Relaxed structures from a DFT study of CCCCC adsorbed on Co/Si-terminated CoSi(100)

They can include metastable forms and reference structures, such as a clean host or a free molecule. Learned potentials proposed many of the starting structures, and made any amorphous part.

A slab (C5Co48Si48), relaxed in rev-vdW-DF2 with the first 48 atoms held:
101
Lattice="12.4992 0 0 -3.1248 9.3744 0 0 0 22.5" pbc="T T F"
Co 0 2.219 6
Co 6.25 2.219 6
Co 3.125 5.344 6
Co 9.374 5.344 6
Co 0 8.469 6
Co 6.25 8.469 6
Si 0.983 0 6.055
Si 7.232 0 6.055
Si 4.107 3.125 6.055
Si 10.357 3.125 6.055
Si 0.983 6.25 6.055
Si 7.232 6.25 6.055
Si 4.687 0.58 6.874
Si 10.937 0.58 6.874
Co 2.468 1.562 6.929
Co 8.718 1.562 6.929
Si 1.562 3.704 6.874
Si 7.812 3.704 6.874
Co -0.657 4.687 6.929
Co 5.593 4.687 6.929
Si -1.562 6.829 6.874
Si 4.687 6.829 6.874
Co 2.468 7.812 6.929
Co 8.718 7.812 6.929
Co 4.687 2.468 8.21
Co 10.937 2.468 8.21
Co 1.562 5.593 8.21
Co 7.812 5.593 8.21
Co -1.562 8.718 8.21
Co 4.687 8.718 8.21
Si 0.58 1.562 8.264
Si 6.829 1.562 8.264
Si 3.704 4.687 8.264
Si 9.954 4.687 8.264
Si 0.58 7.812 8.264
Si 6.829 7.812 8.264
Co 5.344 0 9.139
Co 11.594 0 9.139
Si 3.125 0.983 9.084
Si 9.374 0.983 9.084
Co 2.219 3.125 9.139
Co 8.469 3.125 9.139
Si 0 4.107 9.084
Si 6.25 4.107 9.084
Co -0.906 6.25 9.139
Co 5.344 6.25 9.139
Si 3.125 7.232 9.084
Si 9.374 7.232 9.084
Co 0.011 2.222 10.435
Co 6.256 2.202 10.422
Co 3.131 5.33 10.431
Co 9.384 5.332 10.433
Co 0.005 8.475 10.42
Co 6.26 8.463 10.426
Si 0.987 0.016 10.505
Si 7.235 0.003 10.489
Si 4.11 3.118 10.482
Si 10.351 3.126 10.5
Si 0.999 6.214 10.458
Si 7.234 6.25 10.489
Si 4.68 0.577 11.321
Si 10.936 0.563 11.305
Co 8.732 1.535 11.318
Si 1.569 3.723 11.289
Si 7.805 3.681 11.304
Co -0.646 4.703 11.336
Co 5.613 4.653 11.295
Si -1.585 6.824 11.299
Si 4.709 6.821 11.296
Co 2.52 7.768 11.284
Co 8.739 7.793 11.308
Co 2.459 1.583 11.39
Si 0.627 7.748 12.536
Co 4.731 2.495 12.612
Co 10.936 2.464 12.636
Co 7.839 5.606 12.604
Co -1.503 8.683 12.635
Co 4.714 8.74 12.616
Co 1.609 5.616 12.693
Si 0.603 1.502 12.842
Si 3.778 4.687 12.802
Si 6.851 7.805 12.848
Si 6.823 1.515 12.854
Si 9.939 4.695 12.851
Co 8.429 3.06 13.411
Si -0.111 3.954 13.397
Co 5.343 6.197 13.4
Co 2.15 9.271 13.448
Co 8.443 9.324 13.429
Si 9.437 0.923 13.487
Co 2.162 3.207 13.512
Si 6.33 4.062 13.485
Co -0.89 6.227 13.53
Si 3.262 7.196 13.493
Si 9.385 7.197 13.486
Si 3.195 1.255 13.654
C 0.103 8.87 14.136
C 1.41 4.393 14.642
C 0.566 5.449 14.773
C -0.074 7.784 14.954
C 0.074 6.585 15.395

A slab (C5Co48Si48), relaxed in rev-vdW-DF2 with the first 48 atoms held:
101
Lattice="12.4992 0 0 -3.1248 9.3744 0 0 0 22.5" pbc="T T F"
Co 0 2.219 6
Co 6.25 2.219 6
Co 3.125 5.344 6
Co 9.374 5.344 6
Co 0 8.469 6
Co 6.25 8.469 6
Si 0.983 0 6.055
Si 7.232 0 6.055
Si 4.107 3.125 6.055
Si 10.357 3.125 6.055
Si 0.983 6.25 6.055
Si 7.232 6.25 6.055
Si 4.687 0.58 6.874
Si 10.937 0.58 6.874
Co 2.468 1.562 6.929
Co 8.718 1.562 6.929
Si 1.562 3.704 6.874
Si 7.812 3.704 6.874
Co -0.657 4.687 6.929
Co 5.593 4.687 6.929
Si -1.562 6.829 6.874
Si 4.687 6.829 6.874
Co 2.468 7.812 6.929
Co 8.718 7.812 6.929
Co 4.687 2.468 8.21
Co 10.937 2.468 8.21
Co 1.562 5.593 8.21
Co 7.812 5.593 8.21
Co -1.562 8.718 8.21
Co 4.687 8.718 8.21
Si 0.58 1.562 8.264
Si 6.829 1.562 8.264
Si 3.704 4.687 8.264
Si 9.954 4.687 8.264
Si 0.58 7.812 8.264
Si 6.829 7.812 8.264
Co 5.344 0 9.139
Co 11.594 0 9.139
Si 3.125 0.983 9.084
Si 9.374 0.983 9.084
Co 2.219 3.125 9.139
Co 8.469 3.125 9.139
Si 0 4.107 9.084
Si 6.25 4.107 9.084
Co -0.906 6.25 9.139
Co 5.344 6.25 9.139
Si 3.125 7.232 9.084
Si 9.374 7.232 9.084
Co 0.01 2.218 10.413
Co 6.269 2.225 10.403
Co 9.374 5.331 10.432
Co 3.128 5.355 10.437
Co 0.002 8.458 10.418
Co 6.287 8.466 10.412
Si 0.988 0.002 10.506
Si 4.103 3.149 10.471
Si 10.355 3.126 10.495
Si 7.228 6.232 10.512
Si 0.979 6.265 10.498
Si 4.138 9.358 10.457
Si 4.661 0.54 11.278
Si 10.977 0.56 11.287
Co 8.79 1.534 11.346
Co 2.478 1.563 11.327
Si 1.549 3.72 11.297
Si 7.807 3.692 11.346
Co -0.658 4.667 11.31
Si -1.557 6.821 11.304
Si 4.7 6.835 11.287
Co 2.467 7.838 11.347
Co 8.745 7.767 11.308
Co 5.58 4.66 11.363
Co 4.775 2.397 12.516
Si 6.891 1.494 12.572
Co 10.978 2.483 12.609
Co 7.831 5.582 12.647
Co 1.556 5.654 12.618
Co -1.489 8.748 12.64
Co 4.764 8.718 12.569
Si 0.613 1.603 12.807
Si 3.672 4.822 12.845
Si 9.943 4.623 12.854
Si 0.641 7.797 12.905
Si 6.897 7.799 12.893
Co -0.936 6.191 13.406
Co 5.298 6.274 13.404
Co 8.554 9.314 13.368
Si 3.183 0.919 13.511
Co 2.211 3.181 13.456
Si 0.052 4.077 13.469
Si 9.47 7.168 13.454
Si 3.197 7.273 13.517
Co 5.394 0.062 13.554
Si 9.639 0.863 13.573
Co 8.355 3.041 13.596
Si 6.231 4.179 13.681
C 3.746 2.759 14.291
C 5.129 2.781 14.499
C 5.908 1.564 14.736
C 8.536 1.478 14.877
C 7.29 1.81 14.919

A slab (C5Co48Si48), relaxed in rev-vdW-DF2 with the first 48 atoms held:
101
Lattice="12.4992 0 0 -3.1248 9.3744 0 0 0 22.5" pbc="T T F"
Co 0 2.219 6
Co 6.25 2.219 6
Co 3.125 5.344 6
Co 9.374 5.344 6
Co 0 8.469 6
Co 6.25 8.469 6
Si 0.983 0 6.055
Si 7.232 0 6.055
Si 4.107 3.125 6.055
Si 10.357 3.125 6.055
Si 0.983 6.25 6.055
Si 7.232 6.25 6.055
Si 4.687 0.58 6.874
Si 10.937 0.58 6.874
Co 2.468 1.562 6.929
Co 8.718 1.562 6.929
Si 1.562 3.704 6.874
Si 7.812 3.704 6.874
Co -0.657 4.687 6.929
Co 5.593 4.687 6.929
Si -1.562 6.829 6.874
Si 4.687 6.829 6.874
Co 2.468 7.812 6.929
Co 8.718 7.812 6.929
Co 4.687 2.468 8.21
Co 10.937 2.468 8.21
Co 1.562 5.593 8.21
Co 7.812 5.593 8.21
Co -1.562 8.718 8.21
Co 4.687 8.718 8.21
Si 0.58 1.562 8.264
Si 6.829 1.562 8.264
Si 3.704 4.687 8.264
Si 9.954 4.687 8.264
Si 0.58 7.812 8.264
Si 6.829 7.812 8.264
Co 5.344 0 9.139
Co 11.594 0 9.139
Si 3.125 0.983 9.084
Si 9.374 0.983 9.084
Co 2.219 3.125 9.139
Co 8.469 3.125 9.139
Si 0 4.107 9.084
Si 6.25 4.107 9.084
Co -0.906 6.25 9.139
Co 5.344 6.25 9.139
Si 3.125 7.232 9.084
Si 9.374 7.232 9.084
Co 0.002 2.231 10.422
Co 6.252 2.207 10.432
Co 3.152 5.332 10.415
Co 9.364 5.337 10.422
Si 1.003 6.229 10.442
Co 0.034 8.475 10.425
Co 6.263 8.465 10.434
Si 0.992 0.019 10.474
Si 7.238 0.008 10.494
Si 4.105 3.118 10.504
Si 10.345 3.131 10.489
Si 7.231 6.259 10.512
Si 4.684 0.585 11.335
Si 10.936 0.574 11.317
Co 8.728 1.534 11.324
Si 1.565 3.726 11.289
Si 7.8 3.692 11.309
Co -0.666 4.69 11.314
Co 5.602 4.657 11.323
Si -1.577 6.802 11.263
Si 4.702 6.822 11.303
Co 2.534 7.796 11.272
Co 2.453 1.568 11.375
Co 8.738 7.818 11.355
Co 10.943 2.51 12.617
Co 1.599 5.595 12.577
Si 0.729 7.661 12.626
Co -1.435 8.649 12.556
Co 4.725 8.746 12.636
Si 0.557 1.715 12.721
Co 4.721 2.503 12.655
Co 7.834 5.615 12.652
Si 9.972 4.662 12.847
Si 6.854 7.837 12.846
Si 6.821 1.52 12.875
Si 3.72 4.701 12.865
Co 8.434 3.066 13.413
Co 5.334 6.214 13.408
Co -0.954 6.282 13.435
Co 11.71 0.036 13.515
Si 9.453 0.958 13.488
Si 6.324 4.064 13.489
Si -0.028 4.189 13.527
Si 9.377 7.098 13.499
Si 3.222 7.173 13.489
Co 2.144 9.283 13.496
Co 2.048 3.221 13.577
Si 3.226 1.272 13.706
C 0.142 8.827 14.042
C -0.987 7.979 14.418
C -2.292 8.649 14.536
C 0.69 0.7 14.631
C 1.538 1.759 14.637

A slab (C5Co48Si48), relaxed in rev-vdW-DF2 with the first 48 atoms held:
101
Lattice="12.4992 0 0 -3.1248 9.3744 0 0 0 22.5" pbc="T T F"
Co 0 2.219 6
Co 6.25 2.219 6
Co 3.125 5.344 6
Co 9.374 5.344 6
Co 0 8.469 6
Co 6.25 8.469 6
Si 0.983 0 6.055
Si 7.232 0 6.055
Si 4.107 3.125 6.055
Si 10.357 3.125 6.055
Si 0.983 6.25 6.055
Si 7.232 6.25 6.055
Si 4.687 0.58 6.874
Si 10.937 0.58 6.874
Co 2.468 1.562 6.929
Co 8.718 1.562 6.929
Si 1.562 3.704 6.874
Si 7.812 3.704 6.874
Co -0.657 4.687 6.929
Co 5.593 4.687 6.929
Si -1.562 6.829 6.874
Si 4.687 6.829 6.874
Co 2.468 7.812 6.929
Co 8.718 7.812 6.929
Co 4.687 2.468 8.21
Co 10.937 2.468 8.21
Co 1.562 5.593 8.21
Co 7.812 5.593 8.21
Co -1.562 8.718 8.21
Co 4.687 8.718 8.21
Si 0.58 1.562 8.264
Si 6.829 1.562 8.264
Si 3.704 4.687 8.264
Si 9.954 4.687 8.264
Si 0.58 7.812 8.264
Si 6.829 7.812 8.264
Co 5.344 0 9.139
Co 11.594 0 9.139
Si 3.125 0.983 9.084
Si 9.374 0.983 9.084
Co 2.219 3.125 9.139
Co 8.469 3.125 9.139
Si 0 4.107 9.084
Si 6.25 4.107 9.084
Co -0.906 6.25 9.139
Co 5.344 6.25 9.139
Si 3.125 7.232 9.084
Si 9.374 7.232 9.084
Co 0.014 2.214 10.424
Co 6.245 2.214 10.42
Co 9.376 5.332 10.426
Co 3.135 5.356 10.44
Co 0 8.462 10.421
Co 6.281 8.46 10.425
Si 0.983 0.001 10.505
Si 4.096 3.141 10.505
Si 10.357 3.124 10.484
Si 7.231 6.235 10.499
Si 0.981 6.263 10.502
Si 4.134 9.349 10.454
Si 4.657 0.566 11.274
Si 10.962 0.565 11.293
Co 8.783 1.528 11.316
Co 2.478 1.553 11.324
Si 1.551 3.73 11.28
Si 7.8 3.689 11.33
Co -0.657 4.668 11.303
Si -1.558 6.815 11.3
Si 4.697 6.823 11.304
Co 2.475 7.822 11.335
Co 8.75 7.774 11.308
Co 5.601 4.649 11.372
Si 6.891 1.484 12.552
Co 10.928 2.489 12.613
Co 7.849 5.599 12.635
Co 1.597 5.655 12.63
Co 4.767 8.74 12.589
Co 4.66 2.406 12.651
Co -1.516 8.724 12.65
Si 0.548 1.614 12.831
Si 9.947 4.643 12.826
Si 3.724 4.723 12.867
Si 0.621 7.816 12.872
Si 6.888 7.811 12.864
Co 5.448 0.014 13.426
Co 2.148 3.149 13.364
Co -0.942 6.198 13.411
Co 5.294 6.307 13.446
Co 8.52 9.318 13.379
Si 2.886 0.966 13.541
Co 8.367 2.992 13.527
Si 0.055 4.095 13.459
Si 3.199 7.247 13.497
Si 9.453 7.165 13.466
Si 9.58 0.838 13.621
Si 6.277 4.339 13.669
C 5.628 1.836 14.36
C 4.389 1.326 14.481
C 6.608 2.847 14.806
C 8.808 1.635 15.108
C 7.812 2.397 15.352

A slab (C5Co48Si48), relaxed in rev-vdW-DF2 with the first 48 atoms held:
101
Lattice="12.4992 0 0 -3.1248 9.3744 0 0 0 22.5" pbc="T T F"
Co 0 2.219 6
Co 6.25 2.219 6
Co 3.125 5.344 6
Co 9.374 5.344 6
Co 0 8.469 6
Co 6.25 8.469 6
Si 0.983 0 6.055
Si 7.232 0 6.055
Si 4.107 3.125 6.055
Si 10.357 3.125 6.055
Si 0.983 6.25 6.055
Si 7.232 6.25 6.055
Si 4.687 0.58 6.874
Si 10.937 0.58 6.874
Co 2.468 1.562 6.929
Co 8.718 1.562 6.929
Si 1.562 3.704 6.874
Si 7.812 3.704 6.874
Co -0.657 4.687 6.929
Co 5.593 4.687 6.929
Si -1.562 6.829 6.874
Si 4.687 6.829 6.874
Co 2.468 7.812 6.929
Co 8.718 7.812 6.929
Co 4.687 2.468 8.21
Co 10.937 2.468 8.21
Co 1.562 5.593 8.21
Co 7.812 5.593 8.21
Co -1.562 8.718 8.21
Co 4.687 8.718 8.21
Si 0.58 1.562 8.264
Si 6.829 1.562 8.264
Si 3.704 4.687 8.264
Si 9.954 4.687 8.264
Si 0.58 7.812 8.264
Si 6.829 7.812 8.264
Co 5.344 0 9.139
Co 11.594 0 9.139
Si 3.125 0.983 9.084
Si 9.374 0.983 9.084
Co 2.219 3.125 9.139
Co 8.469 3.125 9.139
Si 0 4.107 9.084
Si 6.25 4.107 9.084
Co -0.906 6.25 9.139
Co 5.344 6.25 9.139
Si 3.125 7.232 9.084
Si 9.374 7.232 9.084
Co 0.014 2.207 10.423
Co 6.242 2.212 10.421
Co 3.132 5.346 10.435
Co 9.389 5.333 10.422
Co 0.006 8.463 10.427
Co 6.281 8.474 10.416
Si 4.101 3.132 10.502
Si 10.361 3.116 10.5
Si 0.984 6.251 10.5
Si 7.236 6.252 10.483
Si -2.144 9.37 10.49
Si 4.127 9.37 10.464
Si 4.68 0.583 11.291
Si 10.959 0.561 11.309
Co 8.777 1.542 11.342
Co 2.487 1.555 11.335
Si 1.562 3.698 11.315
Si 7.82 3.704 11.296
Co -0.644 4.647 11.321
Co 5.599 4.672 11.305
Si -1.552 6.794 11.305
Si 4.692 6.821 11.29
Co 2.457 7.832 11.35
Co 8.741 7.778 11.313
Si 6.886 1.526 12.616
Co 10.97 2.47 12.629
Co 1.591 5.605 12.627
Co 7.849 5.608 12.596
Co -1.552 8.694 12.614
Co 4.738 8.706 12.55
Co 4.754 2.474 12.684
Si 0.574 1.559 12.809
Si 3.717 4.718 12.815
Si 6.855 7.81 12.846
Si 9.956 4.638 12.862
Si 0.626 7.747 12.864
Si 3.088 0.761 13.398
Co -0.925 6.167 13.424
Co 5.318 6.22 13.413
Co 8.473 9.309 13.42
Co 5.358 0.025 13.524
Co 2.279 3.063 13.498
Co 8.374 3.072 13.512
Si 0.094 4.044 13.489
Si 6.323 4.133 13.475
Si 3.212 7.221 13.499
Si 9.448 7.156 13.47
Si 9.515 0.922 13.632
C 3.528 2.256 14.599
C 4.715 1.593 14.734
C 8.326 1.653 14.878
C 5.867 1.074 15.236
C 7.141 1.378 15.354
